Relaxed structures from a DFT study of HBr adsorbed on Si-terminated C54-TiSi2(111) precovered with 18.4 Si per nm²

They can include metastable forms and reference structures, such as a clean host or a free molecule. Learned potentials proposed many of the starting structures, and made any amorphous part.

A slab (BrHSi73Ti24), relaxed in rev-vdW-DF2 with the first 30 atoms held:
99
Lattice="11.8869 0 0 -3.2621 11.4608 0 0 0 25" pbc="T T F"
Si 0.07 2.651 6
Si 6.014 2.651 6
Si 2.945 6.471 6
Si 8.889 6.471 6
Si -0.123 10.292 6
Si 5.82 10.292 6
Si 3.042 1.896 6.934
Si 8.986 1.896 6.934
Si -0.026 5.716 6.934
Si 5.917 5.716 6.934
Si 2.849 9.536 6.934
Si 8.792 9.536 6.934
Ti 5.072 0.384 7.256
Ti 11.016 0.384 7.256
Ti 2.004 4.204 7.256
Ti 7.947 4.204 7.256
Ti -1.065 8.024 7.256
Ti 4.879 8.024 7.256
Ti -0.968 3.448 8.19
Ti 4.975 3.448 8.19
Ti 1.907 7.269 8.19
Ti 7.85 7.269 8.19
Ti -1.162 11.089 8.19
Ti 4.782 11.089 8.19
Si 1.062 1.936 8.512
Si 7.005 1.936 8.512
Si 3.937 5.757 8.512
Si 9.88 5.757 8.512
Si 0.868 9.577 8.512
Si 6.812 9.577 8.512
Si 4 1.225 9.4
Si 9.974 1.208 9.424
Si 0.898 5.014 9.44
Si 6.883 5.006 9.438
Si -2.136 8.844 9.421
Si 3.825 8.833 9.405
Si 2.693 11.085 9.6
Si 8.857 3.45 9.724
Si -0.188 7.27 9.681
Si 5.788 7.267 9.744
Si 8.667 11.095 9.726
Si 2.908 3.479 9.756
Si 2.918 6.478 10.622
Si 8.794 6.484 10.632
Si -0.272 10.298 10.622
Si 5.747 10.33 10.627
Si 5.903 2.634 10.712
Si -0.011 2.726 10.706
Ti 1.787 8.775 10.917
Ti 7.981 1.131 11.019
Ti 2.021 1.177 11
Ti 7.733 8.8 10.959
Ti -1.06 5.035 11.13
Ti 4.921 4.972 11.055
Ti 4.932 0.34 11.767
Si 3.66 10.314 11.94
Ti 10.907 0.387 11.998
Ti 7.833 4.14 11.993
Ti 1.85 4.198 12.044
Si 0.918 6.54 11.997
Ti 4.704 8.025 12.049
Ti -1.141 8.057 11.959
Si 9.878 2.717 12.15
Si -2.216 10.357 12.227
Si 3.963 2.705 12.309
Si 6.903 6.609 12.264
Si 0.784 9.763 12.996
Si 6.694 1.557 13.135
Si 0.944 1.919 13.104
Si 3.654 5.793 13.093
Si 6.607 9.657 13.099
Si 8.555 8.219 13.228
Si 2.937 0.563 13.342
Si 9.434 5.821 13.301
Si 2.447 8.054 13.308
Si 8.804 0.424 13.522
Si 5.789 4.823 13.535
Si -0.124 5.248 13.806
Si 4.355 9.859 14.37
Si 2.283 11.144 14.353
Si 8.984 3.632 14.485
Si -3.16 11.165 14.54
Si 10.522 1.684 14.613
Si 4.287 2.667 14.755
Si 6.704 3.097 14.839
Si 6.705 6.671 14.806
Si 0.755 3.381 14.889
Si 4.512 7.543 14.916
Si -0.384 8.845 14.854
Si 2.853 4.496 14.969
Si 1.065 7.022 14.972
Si 9.576 7.644 15.317
Si 7.63 9.105 15.347
Si -0.918 11.128 15.432
Si 8.653 5.575 15.943
Si 4.393 0.756 16.248
Si 2.881 6.425 16.366
H 4.366 5.534 17.616
Br 5.671 4.92 18.068

A slab (BrHSi73Ti24), relaxed in rev-vdW-DF2 with the first 30 atoms held:
99
Lattice="11.8869 0 0 -3.2621 11.4608 0 0 0 25" pbc="T T F"
Si 0.07 2.651 6
Si 6.014 2.651 6
Si 2.945 6.471 6
Si 8.889 6.471 6
Si -0.123 10.292 6
Si 5.82 10.292 6
Si 3.042 1.896 6.934
Si 8.986 1.896 6.934
Si -0.026 5.716 6.934
Si 5.917 5.716 6.934
Si 2.849 9.536 6.934
Si 8.792 9.536 6.934
Ti 5.072 0.384 7.256
Ti 11.016 0.384 7.256
Ti 2.004 4.204 7.256
Ti 7.947 4.204 7.256
Ti -1.065 8.024 7.256
Ti 4.879 8.024 7.256
Ti -0.968 3.448 8.19
Ti 4.975 3.448 8.19
Ti 1.907 7.269 8.19
Ti 7.85 7.269 8.19
Ti -1.162 11.089 8.19
Ti 4.782 11.089 8.19
Si 1.062 1.936 8.512
Si 7.005 1.936 8.512
Si 3.937 5.757 8.512
Si 9.88 5.757 8.512
Si 0.868 9.577 8.512
Si 6.812 9.577 8.512
Si 4.023 1.229 9.409
Si 9.975 1.203 9.428
Si 0.903 5.005 9.431
Si -2.139 8.834 9.429
Si 3.827 8.832 9.412
Si 6.88 5.003 9.466
Si 2.701 11.085 9.615
Si 2.914 3.475 9.745
Si -0.175 7.268 9.668
Si 8.677 11.081 9.711
Si 8.866 3.453 9.765
Si 5.805 7.276 9.78
Si 2.915 6.497 10.576
Si -0.24 10.313 10.611
Si 5.753 10.317 10.643
Si -0.082 2.685 10.733
Si 8.791 6.476 10.665
Si 5.879 2.643 10.75
Ti 1.797 8.777 10.938
Ti 7.998 1.144 11.036
Ti 2.01 1.196 10.959
Ti 7.781 8.788 11.044
Ti -1.064 5.021 11.102
Ti 4.901 5.006 11.093
Ti 4.943 0.352 11.797
Ti 10.91 0.346 11.934
Ti -1.137 8.077 11.929
Ti 7.766 4.148 12.022
Ti 1.81 4.176 11.976
Si 0.935 6.528 11.964
Si 3.672 10.328 11.959
Ti 4.68 8.036 12.064
Si -2.217 10.374 12.167
Si 9.895 2.753 12.318
Si 6.924 6.678 12.331
Si 3.945 2.72 12.379
Si 0.76 9.736 13.036
Si 0.908 1.894 13.07
Si 3.508 5.769 13.104
Si 6.658 9.65 13.124
Si 2.849 0.45 13.189
Si 6.737 1.589 13.153
Si 9.475 5.721 13.242
Si 2.403 8.018 13.371
Si 8.885 0.563 13.543
Si 8.746 8.098 13.485
Si 5.73 5.008 13.562
Si -0.15 5.253 13.755
Si 2.308 11.124 14.304
Si 4.436 10.03 14.384
Si 11.694 0.065 14.58
Si 10.248 2.221 14.725
Si 6.767 3.248 14.725
Si -0.883 8.771 14.669
Si 4.405 2.816 14.825
Si 0.766 3.401 14.824
Si 0.786 7.139 14.917
Si 6.53 6.755 15.011
Si 4.436 7.792 15.015
Si 2.862 4.534 15.06
Si 8.844 4.279 15.155
Si 7.51 9.381 15.332
Si -1.165 11.108 15.267
Si 4.13 0.709 15.887
Si 9.075 7.718 15.916
Si 2.7 6.593 16.196
Si 7.889 5.817 16.744
H 4.599 0.705 17.315
Br 2.725 6.639 18.457

A slab (BrHSi73Ti24), relaxed in rev-vdW-DF2 with the first 30 atoms held:
99
Lattice="11.8869 0 0 -3.2621 11.4608 0 0 0 25" pbc="T T F"
Si 0.07 2.651 6
Si 6.014 2.651 6
Si 2.945 6.471 6
Si 8.889 6.471 6
Si -0.123 10.292 6
Si 5.82 10.292 6
Si 3.042 1.896 6.934
Si 8.986 1.896 6.934
Si -0.026 5.716 6.934
Si 5.917 5.716 6.934
Si 2.849 9.536 6.934
Si 8.792 9.536 6.934
Ti 5.072 0.384 7.256
Ti 11.016 0.384 7.256
Ti 2.004 4.204 7.256
Ti 7.947 4.204 7.256
Ti -1.065 8.024 7.256
Ti 4.879 8.024 7.256
Ti -0.968 3.448 8.19
Ti 4.975 3.448 8.19
Ti 1.907 7.269 8.19
Ti 7.85 7.269 8.19
Ti -1.162 11.089 8.19
Ti 4.782 11.089 8.19
Si 1.062 1.936 8.512
Si 7.005 1.936 8.512
Si 3.937 5.757 8.512
Si 9.88 5.757 8.512
Si 0.868 9.577 8.512
Si 6.812 9.577 8.512
Si 4.005 1.223 9.405
Si 9.967 1.199 9.431
Si 6.879 5.016 9.437
Si -2.138 8.837 9.412
Si 3.835 8.832 9.413
Si 0.925 5 9.459
Si 2.704 11.082 9.634
Si 8.854 3.436 9.707
Si -0.159 7.261 9.661
Si 8.645 11.07 9.703
Si 2.93 3.467 9.767
Si 5.801 7.277 9.79
Si 8.797 6.498 10.605
Si -0.236 10.294 10.62
Si 5.865 2.624 10.688
Si -0.042 2.73 10.707
Si 2.917 6.471 10.671
Si 5.745 10.31 10.67
Ti 1.969 1.153 10.923
Ti 1.821 8.787 10.941
Ti 7.963 1.144 11.043
Ti 7.782 8.786 11.01
Ti -1.081 5.036 11.132
Ti 4.94 4.97 11.094
Ti 4.92 0.371 11.807
Ti 7.819 4.136 11.921
Ti -1.166 8.061 11.852
Ti 10.874 0.399 11.973
Ti 1.858 4.19 12.017
Si 3.684 10.353 12.041
Si 0.893 6.546 12.058
Si -2.273 10.358 12.125
Si 9.89 2.762 12.194
Ti 4.741 8.006 12.161
Si 6.912 6.562 12.254
Si 3.907 2.7 12.365
Si 0.936 1.929 13.047
Si 0.866 9.761 13.049
Si 2.862 0.49 13.178
Si 6.713 1.901 13.177
Si 3.756 5.693 13.161
Si 9.366 5.801 13.226
Si 6.71 9.66 13.159
Si 2.39 7.961 13.371
Si 8.762 0.474 13.469
Si 8.839 8.161 13.507
Si 5.865 4.34 13.551
Si -0.237 5.095 13.7
Si 2.329 11.444 14.316
Si 8.483 3.517 14.54
Si 6.193 7.415 14.521
Si -0.77 8.82 14.451
Si 4.294 10.155 14.497
Si 8.399 11.209 14.487
Si 10.436 1.821 14.573
Si 0.671 6.988 14.847
Si 0.758 3.364 14.875
Si 4.457 2.962 15.147
Si 2.8 4.634 15.073
Si 4.026 7.913 15.169
Si -1.193 11.07 15.207
Si 7.772 9.008 15.45
Si 7.027 5.479 15.621
Si 9.457 5.466 15.639
Si 4.016 0.759 15.914
Si 6.574 3.286 16.153
Si 2.415 6.55 16.456
H 4.476 0.618 17.337
Br 7.298 2.29 18.059

A slab (BrHSi73Ti24), relaxed in rev-vdW-DF2 with the first 30 atoms held:
99
Lattice="11.8869 0 0 -3.2621 11.4608 0 0 0 25" pbc="T T F"
Si 0.07 2.651 6
Si 6.014 2.651 6
Si 2.945 6.471 6
Si 8.889 6.471 6
Si -0.123 10.292 6
Si 5.82 10.292 6
Si 3.042 1.896 6.934
Si 8.986 1.896 6.934
Si -0.026 5.716 6.934
Si 5.917 5.716 6.934
Si 2.849 9.536 6.934
Si 8.792 9.536 6.934
Ti 5.072 0.384 7.256
Ti 11.016 0.384 7.256
Ti 2.004 4.204 7.256
Ti 7.947 4.204 7.256
Ti -1.065 8.024 7.256
Ti 4.879 8.024 7.256
Ti -0.968 3.448 8.19
Ti 4.975 3.448 8.19
Ti 1.907 7.269 8.19
Ti 7.85 7.269 8.19
Ti -1.162 11.089 8.19
Ti 4.782 11.089 8.19
Si 1.062 1.936 8.512
Si 7.005 1.936 8.512
Si 3.937 5.757 8.512
Si 9.88 5.757 8.512
Si 0.868 9.577 8.512
Si 6.812 9.577 8.512
Si 4.012 1.23 9.403
Si 9.978 1.206 9.43
Si 0.906 4.995 9.445
Si -2.128 8.84 9.436
Si 3.829 8.822 9.411
Si 6.884 5.004 9.453
Si 2.689 11.072 9.593
Si -0.168 7.25 9.663
Si 8.677 11.089 9.714
Si 2.913 3.477 9.755
Si 8.869 3.454 9.768
Si 5.797 7.268 9.766
Si 2.888 6.478 10.623
Si -0.265 10.319 10.604
Si 5.74 10.308 10.633
Si -0.062 2.676 10.747
Si 5.905 2.655 10.708
Si 8.791 6.474 10.654
Ti 1.784 8.784 10.902
Ti 7.991 1.137 11.02
Ti 2.052 1.202 11.021
Ti 7.757 8.791 11.021
Ti -1.06 5.019 11.125
Ti 4.917 5.008 11.07
Ti 4.929 0.349 11.751
Ti 10.9 0.339 11.94
Ti -1.15 8.075 11.88
Si 3.653 10.333 11.942
Ti 7.776 4.144 12.039
Ti 1.814 4.168 12.021
Ti 4.66 8.036 12.046
Si 0.894 6.545 12.053
Si -2.214 10.385 12.208
Si 9.888 2.731 12.312
Si 3.997 2.763 12.291
Si 6.896 6.663 12.28
Si 0.666 9.752 12.972
Si 6.685 1.589 13.113
Si 0.93 1.83 13.132
Si 3.564 5.795 13.094
Si 6.646 9.643 13.139
Si 9.455 5.744 13.267
Si 2.371 8.105 13.336
Si 3.016 0.586 13.403
Si 8.729 8.143 13.384
Si 8.823 0.527 13.515
Si 5.76 4.989 13.566
Si -0.196 5.154 13.769
Si 4.399 9.921 14.35
Si 2.272 11.13 14.258
Si 8.455 11.389 14.49
Si -0.831 8.55 14.571
Si 10.226 2.111 14.726
Si 4.247 2.814 14.74
Si 6.646 3.165 14.764
Si 0.704 3.327 14.871
Si 0.885 7 14.876
Si 8.774 4.123 15.042
Si 2.741 4.565 15.035
Si 6.484 6.78 15.03
Si 4.299 7.644 14.971
Si -1.219 10.84 15.198
Si 7.561 9.151 15.329
Si 9.165 7.368 15.679
Si 3.981 0.683 15.835
Si 2.648 6.516 16.396
Si 7.854 5.666 16.676
H 9.999 5.296 17.705
Br -0.459 5.13 18.01

A slab (Si73Ti24), relaxed in rev-vdW-DF2 with the first 30 atoms held:
97
Lattice="11.8869 0 0 -3.2621 11.4608 0 0 0 25" pbc="T T F"
Si 0.07 2.651 6
Si 6.014 2.651 6
Si 2.945 6.471 6
Si 8.889 6.471 6
Si -0.123 10.292 6
Si 5.82 10.292 6
Si 3.042 1.896 6.934
Si 8.986 1.896 6.934
Si -0.026 5.716 6.934
Si 5.917 5.716 6.934
Si 2.849 9.536 6.934
Si 8.792 9.536 6.934
Ti 5.072 0.384 7.256
Ti 11.016 0.384 7.256
Ti 2.004 4.204 7.256
Ti 7.947 4.204 7.256
Ti -1.065 8.024 7.256
Ti 4.879 8.024 7.256
Ti -0.968 3.448 8.19
Ti 4.975 3.448 8.19
Ti 1.907 7.269 8.19
Ti 7.85 7.269 8.19
Ti -1.162 11.089 8.19
Ti 4.782 11.089 8.19
Si 1.062 1.936 8.512
Si 7.005 1.936 8.512
Si 3.937 5.757 8.512
Si 9.88 5.757 8.512
Si 0.868 9.577 8.512
Si 6.812 9.577 8.512
Si 4.011 1.23 9.403
Si 9.979 1.205 9.431
Si 0.906 4.994 9.446
Si -2.128 8.839 9.435
Si 3.829 8.822 9.41
Si 6.886 5.003 9.453
Si 2.689 11.072 9.593
Si -0.169 7.251 9.662
Si 8.678 11.089 9.714
Si 2.913 3.477 9.757
Si 8.869 3.452 9.766
Si 5.798 7.267 9.766
Si 2.888 6.48 10.62
Si -0.266 10.32 10.605
Si 5.74 10.307 10.633
Si 5.904 2.654 10.707
Si 8.79 6.473 10.655
Si -0.063 2.675 10.752
Ti 1.784 8.784 10.901
Ti 7.991 1.137 11.018
Ti 2.051 1.205 11.027
Ti 7.758 8.79 11.02
Ti -1.061 5.018 11.126
Ti 4.916 5.007 11.066
Ti 4.93 0.35 11.752
Ti 10.902 0.337 11.938
Ti -1.15 8.074 11.88
Si 3.653 10.333 11.941
Ti 7.775 4.144 12.03
Ti 1.814 4.168 12.026
Ti 4.661 8.037 12.046
Si 0.895 6.546 12.052
Si -2.214 10.383 12.21
Si 9.886 2.729 12.314
Si 4 2.765 12.296
Si 6.9 6.664 12.285
Si 0.667 9.752 12.974
Si 6.691 1.591 13.112
Si 0.926 1.825 13.142
Si 3.566 5.799 13.086
Si 6.648 9.643 13.137
Si 9.452 5.731 13.275
Si 2.376 8.106 13.336
Si 3.017 0.584 13.403
Si 8.728 8.135 13.388
Si 8.827 0.527 13.513
Si 5.758 4.987 13.558
Si -0.194 5.155 13.767
Si 4.401 9.92 14.346
Si 2.276 11.133 14.257
Si 8.452 11.392 14.492
Si -0.837 8.552 14.57
Si 10.22 2.119 14.722
Si 4.263 2.821 14.745
Si 6.66 3.175 14.757
Si 0.712 3.333 14.878
Si 0.884 7.003 14.868
Si 2.754 4.572 15.024
Si 6.49 6.778 15.024
Si 4.304 7.645 14.976
Si 8.78 4.141 15.084
Si -1.22 10.844 15.201
Si 7.563 9.156 15.328
Si 9.163 7.372 15.699
Si 3.984 0.689 15.833
Si 2.648 6.513 16.393
Si 7.849 5.686 16.704
